Relaxed structures from a DFT study of a Si vacancy near the interface of HfO2/SiO2 on Si0.75Ge0.25(001) strained to Si

They can include metastable forms and reference structures, such as a clean host or a free molecule. Learned potentials proposed many of the starting structures, and made any amorphous part.

A periodic cell (Ge22H4Hf33O130Si99, charge +2), relaxed in r2SCAN:
288
Lattice="10.8885 0 0 0 10.8885 0 1.0626 -0.3853 38.1647" pbc="T T T"
O 2.848 2.804 0.137
Si 4.055 3.902 0.212
O 8.313 8.18 0.183
Si 9.487 9.305 0.189
Si 1.596 1.788 0.332
Si 2.004 7.098 0.284
Si 4.068 9.453 0.289
Si 7.222 7.006 0.4
Si 7.514 1.842 0.473
Si 9.156 3.621 0.49
Si 0.249 8.176 1.509
Ge 2.83 0.116 1.577
Si 8.533 0.097 1.627
Si 5.693 2.826 1.601
Si 3.076 5.544 1.636
Ge 5.588 8.21 1.611
Ge 0.071 2.792 1.779
Ge 8.321 5.425 1.763
Ge 7.014 9.655 2.933
Si 4.296 1.464 2.959
Ge 1.559 4.265 3.002
Si 9.839 6.823 2.983
Si 1.519 9.561 2.975
Si 6.92 4.123 3.144
Si 4.338 6.849 3.099
Si 9.769 1.33 3.179
Si 5.636 0.104 4.339
Ge 8.406 8.226 4.324
Ge 2.927 2.831 4.414
Si 8.357 2.751 4.434
Si 2.912 8.228 4.361
Si 0.263 -0.003 4.474
Si 0.235 5.538 4.48
Si 5.638 5.508 4.506
Si 6.972 1.405 5.747
Si 4.266 9.611 5.73
Si 1.593 1.405 5.812
Si 9.749 4.121 5.793
Si 7.066 6.819 5.802
Si 1.605 6.916 5.811
Si 9.733 9.556 5.765
Si 4.269 4.231 5.887
Si 5.833 8.396 6.977
Ge 8.348 0.031 7.116
Si 2.961 0.065 7.175
Ge 5.601 2.733 7.151
Si 0.228 2.766 7.169
Si 8.419 5.486 7.186
Ge 11.039 8.179 7.167
Ge 2.95 5.641 7.348
Si 9.741 1.379 8.517
Ge 6.968 4.152 8.527
Ge 1.594 9.534 8.524
Si 4.287 1.381 8.591
Si 1.561 4.136 8.594
Si 9.729 6.804 8.607
Si 7.016 9.548 8.607
Ge 3.019 7.955 9.773
Si 5.657 0.018 9.939
Si 11.029 -0.025 9.924
Si 2.935 2.778 9.921
Ge 8.334 2.681 9.979
Si 5.594 5.436 9.975
Si 11.066 5.428 9.972
Si 8.355 8.157 9.955
Si 1.536 1.366 11.132
Si 4.361 9.428 11.186
Si 9.681 4.084 11.298
Si 1.577 6.766 11.298
Si 6.942 6.811 11.274
Si 6.978 1.312 11.407
Si 4.285 4.088 11.378
Si 9.682 9.522 11.357
Ge 2.922 -0.006 12.452
Ge 11.046 2.624 12.572
Ge 8.29 5.415 12.709
Si 2.955 5.506 12.721
Si 11.095 8.15 12.66
Si 8.317 -0.057 12.81
Si 5.643 2.686 12.779
Ge 5.662 8.162 12.757
Ge 1.545 4.047 13.904
Si 1.622 9.547 13.877
Si 4.245 1.252 14.028
Si 9.719 6.818 14.045
Si 9.745 1.282 14.071
Si 6.945 4.055 14.183
Si 4.216 6.883 14.192
Ge 7.014 9.496 14.362
Si 2.619 2.453 15.231
Si 10.887 5.186 15.237
Si 0.518 0.13 15.311
Si 8.688 2.922 15.346
Si 3.236 8.737 15.372
Si 5.032 10.391 15.405
Si 5.813 5.727 15.47
Si 8.252 7.798 15.633
O 1.533 1.339 15.721
O 9.788 4.071 15.775
O 7.064 6.707 15.84
H 0.753 5.833 16.328
O 3.076 3.239 16.564
O 8.162 2.139 16.665
O 11.17 10.189 16.696
H 5.272 -0.025 16.796
O 2.454 8.614 16.824
O 5.09 5.41 16.881
O 8.901 8.027 17.11
Si 1.257 9.325 17.703
O 6.477 3.544 17.98
Si 2.587 3.333 18.12
O 10.024 5.862 18.142
Si 7.843 2.688 18.172
O 1.063 3.941 18.192
Si 5.311 4.626 18.285
Si 9.775 7.447 18.377
O 11.208 8.199 18.372
O 9.226 3.426 18.624
O 2.668 1.854 18.726
O 3.822 4.176 18.773
Si 10.502 4.446 18.812
O 1.943 10.238 18.833
O 7.398 1.492 19.128
O 5.951 5.54 19.446
Si 2.053 0.728 19.701
O 8.987 7.703 19.784
O 11.442 1.253 20.048
O 6.649 10.051 20.138
Si 7.511 0.526 20.418
O 10.734 4.693 20.371
O 9.113 0.253 20.563
O 2.922 0.54 21.035
Si 6.393 5.168 20.971
Si 10.369 1.014 21.214
O 7.838 4.505 21.212
Si 9.194 7.973 21.384
Hf 5.991 8.788 21.49
O 5.286 4.137 21.591
O 6.392 6.645 21.658
O 10.38 8.929 21.704
O 7.071 1.189 21.811
O 3.253 5.733 21.819
Hf 9.716 4.445 21.998
O 4.139 8.208 22.018
O 10.018 2.401 22.05
O 9.318 6.561 22.229
O 7.862 8.562 22.212
O 2.859 3.115 22.32
O 1.544 7.67 22.305
Si 3.891 4.342 22.354
O 11.007 0.254 22.495
Si 3.011 7.162 22.524
O 5.374 10.268 22.741
Hf 3.15 1.012 22.956
O 11.292 4.796 23.298
Hf 0.686 9.208 23.274
O 2.573 9.933 23.444
Hf 7.581 6.627 23.496
Hf 6.574 0.832 23.706
O 4.902 1.945 23.748
O 1.581 1.792 23.88
O 3.838 4.58 24.009
O 6.469 4.998 23.975
Hf 10.427 1.518 24.121
O 8.859 4.845 24.098
O 8.403 1.966 24.164
O 3.346 7.191 24.199
O 5.876 7.607 24.183
Hf 1.842 3.808 24.329
Hf 4.427 9.179 24.292
O 11.458 7.808 24.813
Hf 10.428 6.012 24.894
O 8.731 7.436 24.944
O 10.635 10.583 24.895
Hf 5.035 5.91 25.14
O 6.21 10.131 25.056
O 3.705 0.322 25.209
Hf 7.499 3.591 25.171
O 10.996 3.058 25.413
O 1.378 5.461 25.622
O 6.578 1.656 25.709
Hf 4.538 2.188 25.881
O 2.71 2.993 26.056
O 5.583 3.999 26.087
Hf 2.149 7.3 26.167
O 3.709 8.755 26.189
O 6.695 6.261 26.477
O 3.756 6.01 26.666
O 8.598 9.754 26.679
O 9.786 5.977 26.767
Hf 6.815 -0.262 26.92
Hf 8.295 7.573 26.94
Hf 10.516 10.406 26.947
O 1.449 0.763 27.015
O 1.274 9.104 27.025
O 7.99 3.742 27.064
Hf 3.013 10.46 27.059
O 9.919 1.44 27.191
Hf 0.932 2.703 27.312
O 4.681 0.877 27.511
O 6.496 8.796 27.72
Hf 6.503 4.904 28.047
O 1.928 6.881 28.227
O 9.97 7.929 28.177
O 7.259 1.117 28.353
O 10.384 3.898 28.365
Hf 8.869 2.481 28.532
O 2.237 3.773 28.481
O 4.899 3.652 28.612
Hf 3.372 5.458 28.648
O 8.019 6.157 28.706
Hf 9.952 5.842 28.904
O 5.218 6.374 29.008
O 2.765 9.698 29.019
O 10.614 10.319 29.036
Hf 0.83 8.5 29.13
Hf 5.59 1.865 29.357
O 0.919 1.853 29.518
Hf 5.768 8.311 29.548
O 7.291 3.456 29.563
O 5.397 10.46 29.814
O 3.726 1.489 30.068
O 11.057 6.932 30.282
O 9.265 1.864 30.436
Hf 2.354 2.954 30.359
O 2.897 5.106 30.543
O 7.383 8.197 30.535
Hf 10.892 0.478 30.741
Hf 3.594 10.342 30.67
O 9.532 4.649 30.905
O 0.93 9.352 31.045
O 4.401 8.451 31.054
O 5.853 2.485 31.403
Hf 7.924 3.228 31.544
O 1.944 0.848 31.774
O 1.057 3.679 31.819
Si 10.577 4.493 32.115
Si 7.709 8.402 32.102
O 3.503 3.375 32.234
O 7.08 4.913 32.25
Hf 11.16 7.856 32.281
O 9.882 0.082 32.446
O 2.39 7.204 32.428
O 9.169 7.843 32.385
O 7.455 9.948 32.484
Hf 2.511 5.176 32.608
Si 4.831 2.592 32.67
O 7.81 1.708 32.815
O 11.231 5.804 32.786
O 6.5 7.583 32.921
O 3.22 9.832 32.868
Si 8.408 0.241 33.081
O 4.259 1.122 33.083
O 4.724 5.934 33.111
Hf 4.059 7.945 33.103
Si 2.751 0.467 33.153
O 9.767 3.575 33.227
Si 6.374 5.931 33.248
O 5.438 3.32 34.008
O 11.213 8.705 34.093
O 1.932 0.774 34.484
O 2.429 5.185 34.59
O 8.266 0.06 34.716
O 7.185 5.838 34.675
Si 9.983 3.431 34.873
O 3.424 7.609 34.987
O 11.505 2.883 35.247
O 9.647 4.909 35.435
O 9.267 7.468 35.434
O 3.488 2.544 35.526
O 8.798 2.51 35.45
Si 5.113 2.8 35.523
Si 10.771 8.13 35.514
Si 1.956 1.962 35.585
Si 8.497 6.053 35.608
Si 2.445 6.448 35.586
Si 7.807 1.243 35.704
O 6.195 1.577 35.695
O 11.834 6.983 35.93
O 5.443 3.804 36.786
O 10.817 9.22 36.773
O 1.855 1.283 37.07
O 2.871 5.885 37.076
O 7.897 5.973 37.133
O 8.121 0.778 37.226
H 5.771 9.654 37.252
H 10.747 3.712 37.364
O 3.997 7.981 38.015

A periodic cell (Ge22H4Hf33O130Si99, charge +2), relaxed in HSE06:
288
Lattice="10.8885 0 0 0 10.8885 0 1.0626 -0.3853 38.1647" pbc="T T T"
O 2.85 2.8 0.165
Si 4.055 3.893 0.227
O 8.315 8.183 0.209
Si 9.491 9.3 0.201
Si 1.601 1.781 0.347
Si 2.008 7.105 0.288
Si 4.069 9.455 0.299
Si 7.224 7.01 0.411
Si 7.51 1.839 0.492
Si 9.146 3.612 0.512
Si 0.254 8.172 1.511
Ge 2.834 0.115 1.592
Si 8.538 0.093 1.631
Si 5.691 2.82 1.621
Si 3.077 5.546 1.635
Ge 5.586 8.21 1.618
Ge 0.069 2.788 1.786
Ge 8.317 5.425 1.773
Ge 7.015 9.657 2.934
Si 4.296 1.46 2.976
Ge 1.563 4.262 3.002
Si 9.847 6.818 2.987
Si 1.516 9.557 2.981
Si 4.338 6.843 3.103
Si 9.768 1.325 3.186
Si 6.918 4.122 3.155
Si 5.64 0.099 4.347
Ge 8.415 8.227 4.313
Si 8.356 2.748 4.434
Ge 2.924 2.83 4.419
Si 2.91 8.222 4.358
Si 0.265 -0.007 4.476
Si 0.237 5.531 4.481
Si 5.636 5.508 4.512
Si 6.972 1.406 5.748
Si 4.251 9.616 5.724
Si 1.589 1.404 5.815
Si 9.745 4.118 5.792
Si 7.074 6.82 5.793
Si 1.603 6.916 5.809
Si 9.736 9.555 5.762
Si 4.274 4.226 5.887
Si 5.859 8.432 6.942
Ge 8.348 0.03 7.109
Ge 5.595 2.725 7.149
Si 2.956 0.065 7.174
Si 0.221 2.762 7.166
Si 8.419 5.489 7.182
Ge 11.035 8.174 7.164
Ge 2.934 5.619 7.338
Si 9.741 1.373 8.515
Ge 6.96 4.153 8.515
Ge 1.599 9.521 8.519
Si 4.282 1.377 8.592
Si 1.548 4.126 8.598
Si 9.728 6.799 8.605
Si 7.02 9.554 8.608
Ge 3.031 7.936 9.767
Si 5.651 0.015 9.935
Si 11.027 -0.036 9.915
Si 2.926 2.77 9.915
Si 8.354 8.154 9.945
Ge 8.326 2.677 9.973
Si 5.594 5.415 9.992
Si 11.059 5.423 9.97
Si 1.527 1.359 11.122
Si 4.362 9.421 11.18
Si 9.674 4.08 11.292
Si 1.574 6.757 11.292
Si 6.933 6.822 11.264
Si 9.679 9.518 11.348
Si 6.971 1.306 11.403
Si 4.266 4.075 11.381
Ge 2.918 -0.013 12.434
Ge 11.037 2.615 12.558
Si 11.092 8.145 12.645
Ge 8.276 5.413 12.69
Si 2.952 5.507 12.716
Si 8.313 -0.063 12.797
Si 5.634 2.68 12.769
Ge 5.658 8.164 12.754
Ge 1.538 4.044 13.887
Si 1.618 9.541 13.863
Si 4.236 1.245 14.014
Si 9.708 6.818 14.025
Si 9.737 1.275 14.061
Si 6.934 4.054 14.167
Si 4.215 6.881 14.187
Ge 7.014 9.494 14.355
Si 2.612 2.45 15.214
Si 10.87 5.181 15.209
Si 0.514 0.126 15.289
Si 8.674 2.918 15.322
Si 3.234 8.736 15.353
Si 5.027 10.385 15.385
Si 5.814 5.725 15.458
Si 8.249 7.795 15.622
O 1.526 1.336 15.686
O 9.769 4.07 15.736
O 7.064 6.705 15.819
H 0.726 5.823 16.308
O 8.149 2.144 16.645
O 3.058 3.231 16.55
O 11.176 10.192 16.677
H 5.262 -0.033 16.777
O 2.459 8.623 16.806
O 5.102 5.401 16.869
O 8.901 8.021 17.096
Si 1.262 9.332 17.684
O 6.468 3.532 17.98
Si 2.576 3.337 18.106
O 10.036 5.874 18.139
Si 7.841 2.688 18.154
O 1.059 3.952 18.184
Si 5.308 4.619 18.274
O 11.211 8.209 18.349
Si 9.782 7.455 18.364
O 9.218 3.442 18.59
O 2.649 1.864 18.72
O 3.816 4.176 18.749
Si 10.497 4.452 18.799
O 1.946 10.245 18.813
O 7.419 1.49 19.114
O 5.944 5.527 19.44
Si 2.044 0.73 19.689
O 9.005 7.717 19.773
O 11.43 1.234 20.041
O 6.642 10.058 20.123
Si 7.506 0.528 20.407
O 10.712 4.677 20.361
O 9.104 0.25 20.571
O 2.914 0.553 21.021
Si 6.379 5.168 20.968
Si 10.362 1.01 21.211
O 7.819 4.507 21.221
Si 9.19 7.97 21.378
Hf 5.983 8.787 21.469
O 5.269 4.148 21.591
O 6.376 6.645 21.648
O 10.365 8.922 21.732
O 7.057 1.191 21.794
O 3.241 5.744 21.827
O 10.015 2.397 22.045
Hf 9.702 4.444 21.993
O 4.14 8.212 22.015
O 9.304 6.555 22.213
O 7.85 8.549 22.19
O 2.851 3.131 22.326
O 1.549 7.688 22.306
Si 3.88 4.356 22.358
O 11.003 0.255 22.492
Si 3.01 7.176 22.526
O 5.394 10.253 22.739
Hf 3.132 1.022 22.942
O 11.269 4.792 23.3
Hf 0.688 9.217 23.279
O 2.579 9.945 23.437
Hf 7.57 6.629 23.486
Hf 6.569 0.837 23.692
O 4.884 1.929 23.736
O 1.57 1.805 23.867
O 3.832 4.59 24.009
O 6.463 5.004 23.982
Hf 10.424 1.529 24.112
O 8.847 4.852 24.092
O 8.394 1.975 24.159
O 3.344 7.204 24.198
O 5.871 7.604 24.189
Hf 1.833 3.817 24.332
Hf 4.429 9.187 24.292
O 11.452 7.816 24.813
Hf 10.418 6.019 24.888
O 8.722 7.428 24.937
O 10.636 10.602 24.896
Hf 5.032 5.911 25.147
O 6.206 10.146 25.056
O 3.697 0.324 25.219
Hf 7.489 3.599 25.175
O 10.996 3.055 25.414
O 1.368 5.472 25.609
O 6.566 1.669 25.689
Hf 4.528 2.184 25.867
O 2.701 2.996 26.048
O 5.575 4.002 26.09
Hf 2.144 7.306 26.168
O 3.697 8.764 26.185
O 6.689 6.263 26.485
O 3.745 6.019 26.668
O 8.602 9.758 26.677
O 9.779 5.986 26.763
Hf 6.82 -0.256 26.916
Hf 8.295 7.573 26.938
Hf 10.52 10.42 26.948
O 1.449 0.767 27.025
O 1.271 9.112 27.03
O 7.976 3.745 27.07
Hf 3.01 10.463 27.067
O 9.923 1.449 27.204
Hf 0.928 2.705 27.316
O 4.678 0.893 27.507
O 6.506 8.811 27.725
Hf 6.502 4.913 28.055
O 1.923 6.885 28.224
O 9.97 7.923 28.177
O 7.25 1.13 28.344
O 10.378 3.904 28.366
Hf 8.863 2.49 28.537
O 2.235 3.774 28.483
O 4.901 3.672 28.631
Hf 3.369 5.462 28.649
O 8.02 6.165 28.705
Hf 9.952 5.853 28.899
O 5.209 6.39 29.008
O 2.765 9.701 29.027
O 10.615 10.318 29.033
Hf 0.827 8.504 29.13
Hf 5.586 1.873 29.357
O 0.917 1.86 29.534
O 7.289 3.457 29.572
Hf 5.772 8.325 29.553
O 5.39 10.467 29.804
O 3.728 1.497 30.074
O 11.052 6.937 30.28
O 9.254 1.857 30.432
Hf 2.354 2.962 30.363
O 2.887 5.104 30.541
O 7.381 8.217 30.547
Hf 10.886 0.478 30.741
Hf 3.595 10.351 30.675
O 9.54 4.63 30.931
O 0.915 9.353 31.043
O 4.413 8.471 31.064
O 5.859 2.477 31.413
Hf 7.925 3.228 31.552
O 1.946 0.84 31.778
O 1.071 3.68 31.835
Si 10.589 4.485 32.135
Si 7.718 8.412 32.109
O 3.518 3.388 32.227
O 7.085 4.91 32.27
Hf 11.163 7.855 32.284
O 9.886 0.091 32.45
O 2.403 7.209 32.431
O 9.176 7.853 32.382
O 7.466 9.953 32.503
Hf 2.52 5.183 32.611
Si 4.833 2.594 32.674
O 7.827 1.713 32.825
O 11.245 5.805 32.781
O 6.516 7.587 32.928
O 3.228 9.839 32.872
Si 8.419 0.248 33.093
O 4.251 1.13 33.084
O 4.743 5.949 33.122
Hf 4.069 7.951 33.109
Si 2.75 0.469 33.158
O 9.798 3.576 33.261
Si 6.389 5.939 33.26
O 5.43 3.312 34.019
O 11.21 8.696 34.101
O 1.934 0.779 34.487
O 2.442 5.203 34.59
O 8.279 0.066 34.727
O 7.2 5.848 34.684
Si 10.001 3.429 34.902
O 3.439 7.62 34.992
O 11.52 2.881 35.284
O 3.498 2.528 35.545
O 8.819 2.502 35.47
Si 5.119 2.788 35.533
O 9.648 4.901 35.465
O 9.284 7.458 35.45
Si 10.782 8.127 35.525
Si 1.966 1.951 35.604
Si 8.506 6.053 35.625
Si 2.463 6.46 35.59
Si 7.82 1.244 35.716
O 6.21 1.575 35.695
O 11.855 6.992 35.938
O 5.448 3.781 36.803
O 10.822 9.211 36.787
O 1.875 1.262 37.082
O 2.887 5.897 37.077
O 7.898 5.984 37.144
O 8.116 0.787 37.243
H 5.775 9.658 37.266
H 10.727 3.696 37.382
O 3.993 7.993 38.028

A periodic cell (Ge22H4Hf33O130Si99, charge +1, net moment 1 μB), relaxed in HSE06:
288
Lattice="10.8885 0 0 0 10.8885 0 1.0626 -0.3853 38.1647" pbc="T T T"
O 2.856 2.807 0.141
Si 4.059 3.903 0.237
O 8.323 8.183 0.189
Si 9.494 9.306 0.214
Si 2.02 7.121 0.302
Si 4.082 9.462 0.323
Si 1.611 1.786 0.358
Si 7.229 7.016 0.428
Si 7.512 1.846 0.512
Si 9.147 3.618 0.53
Si 0.264 8.181 1.517
Ge 2.846 0.126 1.613
Si 8.534 0.093 1.643
Si 5.69 2.832 1.631
Si 3.084 5.557 1.646
Ge 5.594 8.213 1.642
Ge 0.079 2.796 1.794
Ge 8.327 5.436 1.793
Si 4.309 1.477 2.998
Ge 1.573 4.267 3.015
Si 9.859 6.836 3.001
Si 1.527 9.56 2.995
Ge 7.026 9.659 2.96
Si 4.343 6.844 3.128
Si 9.773 1.329 3.189
Si 6.915 4.134 3.169
Ge 8.414 8.209 4.334
Si 5.628 0.092 4.365
Si 8.356 2.752 4.438
Ge 2.942 2.853 4.446
Si 2.923 8.237 4.387
Si 0.269 -0.002 4.482
Si 0.251 5.544 4.492
Si 5.652 5.524 4.545
Si 6.978 1.403 5.748
Si 4.299 9.597 5.75
Si 1.596 1.409 5.817
Si 9.746 4.128 5.789
Si 1.623 6.911 5.832
Si 7.056 6.878 5.817
Si 9.733 9.565 5.76
Si 4.27 4.264 5.929
Ge 8.35 0.032 7.126
Ge 5.59 2.722 7.145
Si 5.688 8.267 7.108
Si 2.966 0.054 7.157
Si 0.225 2.772 7.162
Si 8.408 5.505 7.161
Ge 11.029 8.172 7.156
Ge 2.968 5.685 7.443
Si 9.749 1.379 8.496
Ge 6.968 4.148 8.496
Ge 1.596 9.521 8.502
Si 7.008 9.544 8.543
Si 4.28 1.366 8.588
Si 1.545 4.128 8.588
Si 9.719 6.797 8.601
Ge 3.017 7.881 9.714
Si 5.662 -0.011 9.908
Si 11.026 -0.04 9.902
Si 2.917 2.76 9.904
Si 8.336 8.168 9.917
Ge 8.324 2.667 9.963
Si 5.597 5.39 9.984
Si 11.046 5.411 9.964
Si 1.527 1.347 11.115
Si 4.354 9.392 11.134
Si 6.932 6.82 11.24
Si 9.665 4.071 11.286
Si 1.562 6.748 11.279
Si 9.672 9.509 11.33
Si 6.96 1.292 11.385
Si 4.259 4.061 11.371
Ge 2.92 -0.041 12.407
Ge 11.034 2.605 12.546
Si 11.084 8.137 12.631
Ge 8.265 5.409 12.673
Si 2.943 5.497 12.703
Ge 5.647 8.151 12.729
Si 8.311 -0.069 12.781
Si 5.628 2.666 12.756
Ge 1.535 4.032 13.878
Si 1.614 9.531 13.851
Si 4.23 1.226 13.994
Si 9.7 6.809 14.012
Si 9.732 1.268 14.051
Si 6.928 4.046 14.151
Si 4.21 6.871 14.173
Ge 7.007 9.48 14.33
Si 2.61 2.435 15.198
Si 10.863 5.173 15.191
Si 0.513 0.12 15.274
Si 8.67 2.915 15.306
Si 3.231 8.726 15.338
Si 5.813 5.718 15.442
Si 5.024 10.371 15.367
Si 8.242 7.785 15.606
O 1.524 1.327 15.69
O 9.763 4.065 15.738
O 7.058 6.695 15.828
H 0.713 5.815 16.296
O 3.063 3.212 16.543
O 8.146 2.148 16.64
O 11.174 10.19 16.672
H 5.258 -0.051 16.762
O 2.461 8.619 16.803
O 5.104 5.386 16.862
O 8.894 8.012 17.09
Si 1.261 9.328 17.668
O 6.473 3.528 18.006
Si 7.849 2.685 18.145
Si 2.581 3.328 18.091
O 10.035 5.871 18.148
O 1.065 3.946 18.184
Si 5.307 4.615 18.266
O 11.209 8.209 18.345
Si 9.78 7.455 18.35
O 9.225 3.433 18.597
O 2.648 1.859 18.723
O 3.817 4.166 18.745
Si 10.502 4.446 18.791
O 1.938 10.237 18.814
O 7.435 1.483 19.111
O 5.932 5.53 19.439
Si 2.04 0.722 19.68
O 9.009 7.719 19.771
O 11.428 1.23 20.042
O 6.643 10.059 20.127
Si 7.508 0.529 20.406
O 10.717 4.668 20.358
O 9.102 0.242 20.59
O 2.906 0.55 21.02
Si 6.376 5.166 20.961
Si 10.365 1.007 21.214
O 7.818 4.51 21.224
Si 9.192 7.967 21.372
Hf 5.985 8.782 21.464
O 5.27 4.146 21.594
O 6.373 6.642 21.649
O 10.362 8.92 21.744
O 7.051 1.196 21.792
O 3.242 5.745 21.83
Hf 9.706 4.443 21.983
O 4.141 8.214 22.023
O 10.017 2.394 22.05
O 9.307 6.553 22.212
O 7.85 8.542 22.187
O 2.85 3.132 22.328
O 1.55 7.688 22.311
Si 3.881 4.356 22.358
O 11.01 0.255 22.496
Si 3.011 7.176 22.53
O 5.401 10.248 22.739
Hf 3.129 1.022 22.935
O 11.269 4.789 23.301
Hf 0.689 9.218 23.283
O 2.582 9.945 23.44
Hf 7.571 6.624 23.481
Hf 6.569 0.837 23.688
O 4.882 1.926 23.733
O 1.573 1.806 23.87
O 3.833 4.589 24.011
O 6.463 5.002 23.985
Hf 10.426 1.53 24.113
O 8.847 4.852 24.096
O 8.396 1.972 24.161
O 3.346 7.203 24.202
O 5.873 7.601 24.192
Hf 1.834 3.817 24.333
Hf 4.433 9.186 24.291
O 11.453 7.817 24.818
Hf 10.418 6.019 24.887
O 8.721 7.427 24.936
O 10.637 10.603 24.899
Hf 5.034 5.91 25.15
O 6.209 10.147 25.058
O 3.7 0.322 25.223
Hf 7.49 3.598 25.176
O 10.999 3.053 25.418
O 1.369 5.473 25.609
O 6.566 1.67 25.686
Hf 4.528 2.182 25.865
O 2.704 2.997 26.05
O 5.576 4.001 26.092
Hf 2.147 7.306 26.171
O 3.7 8.764 26.186
O 6.69 6.265 26.487
O 3.747 6.019 26.669
O 8.604 9.76 26.678
O 9.782 5.99 26.764
Hf 6.821 -0.251 26.917
Hf 8.298 7.574 26.939
O 1.453 0.767 27.026
O 1.275 9.114 27.033
Hf 10.522 10.421 26.953
O 7.979 3.748 27.07
Hf 3.013 10.463 27.07
O 9.926 1.45 27.208
Hf 0.933 2.705 27.322
O 4.683 0.894 27.507
O 6.505 8.817 27.727
Hf 6.506 4.916 28.058
O 1.929 6.889 28.226
O 9.973 7.928 28.177
O 7.254 1.136 28.343
O 10.382 3.909 28.364
Hf 8.868 2.494 28.541
O 2.24 3.778 28.485
O 4.906 3.678 28.635
Hf 3.375 5.465 28.655
O 8.024 6.17 28.705
Hf 9.957 5.856 28.904
O 5.215 6.395 29.009
O 2.77 9.706 29.032
O 10.619 10.322 29.036
Hf 0.83 8.507 29.136
Hf 5.591 1.878 29.364
O 0.921 1.864 29.531
O 7.296 3.464 29.573
Hf 5.774 8.331 29.557
O 5.398 10.478 29.809
O 3.73 1.503 30.07
O 11.058 6.939 30.278
O 9.261 1.864 30.432
Hf 2.357 2.968 30.369
O 2.891 5.106 30.542
O 7.384 8.223 30.548
Hf 10.891 0.482 30.747
Hf 3.602 10.36 30.682
O 9.547 4.639 30.927
O 0.914 9.357 31.047
O 4.417 8.479 31.063
O 5.86 2.489 31.412
Hf 7.93 3.237 31.56
O 1.949 0.846 31.776
O 1.073 3.685 31.835
Si 10.592 4.492 32.137
Si 7.723 8.415 32.112
O 3.52 3.392 32.228
O 7.089 4.918 32.27
Hf 11.17 7.862 32.3
O 2.409 7.213 32.429
O 9.182 7.854 32.373
O 9.888 0.099 32.45
O 7.475 9.956 32.504
Hf 2.525 5.188 32.623
Si 4.837 2.6 32.679
O 7.827 1.714 32.814
O 11.251 5.81 32.781
O 6.521 7.592 32.929
O 3.227 9.844 32.867
Si 8.422 0.253 33.1
O 4.256 1.129 33.066
O 4.747 5.955 33.122
Hf 4.072 7.956 33.119
Si 2.752 0.475 33.16
O 9.795 3.584 33.255
Si 6.395 5.944 33.268
O 5.435 3.316 34.02
O 11.205 8.707 34.104
O 1.937 0.785 34.486
O 2.452 5.215 34.593
O 8.279 0.076 34.728
O 7.203 5.854 34.688
Si 10.002 3.436 34.906
O 3.438 7.629 34.986
O 11.523 2.885 35.271
O 9.283 7.465 35.44
O 3.499 2.536 35.526
O 8.815 2.509 35.454
Si 5.122 2.797 35.543
O 9.65 4.91 35.455
Si 10.779 8.138 35.536
Si 1.97 1.955 35.611
Si 8.508 6.061 35.639
Si 2.466 6.469 35.602
Si 7.821 1.252 35.729
O 6.211 1.579 35.688
O 11.852 6.994 35.92
O 5.451 3.792 36.802
O 10.827 9.216 36.79
O 1.884 1.267 37.081
O 2.892 5.916 37.081
O 8.124 0.803 37.247
O 7.905 5.989 37.151
H 5.793 9.666 37.29
H 10.708 3.691 37.386
O 4.009 8.003 38.022
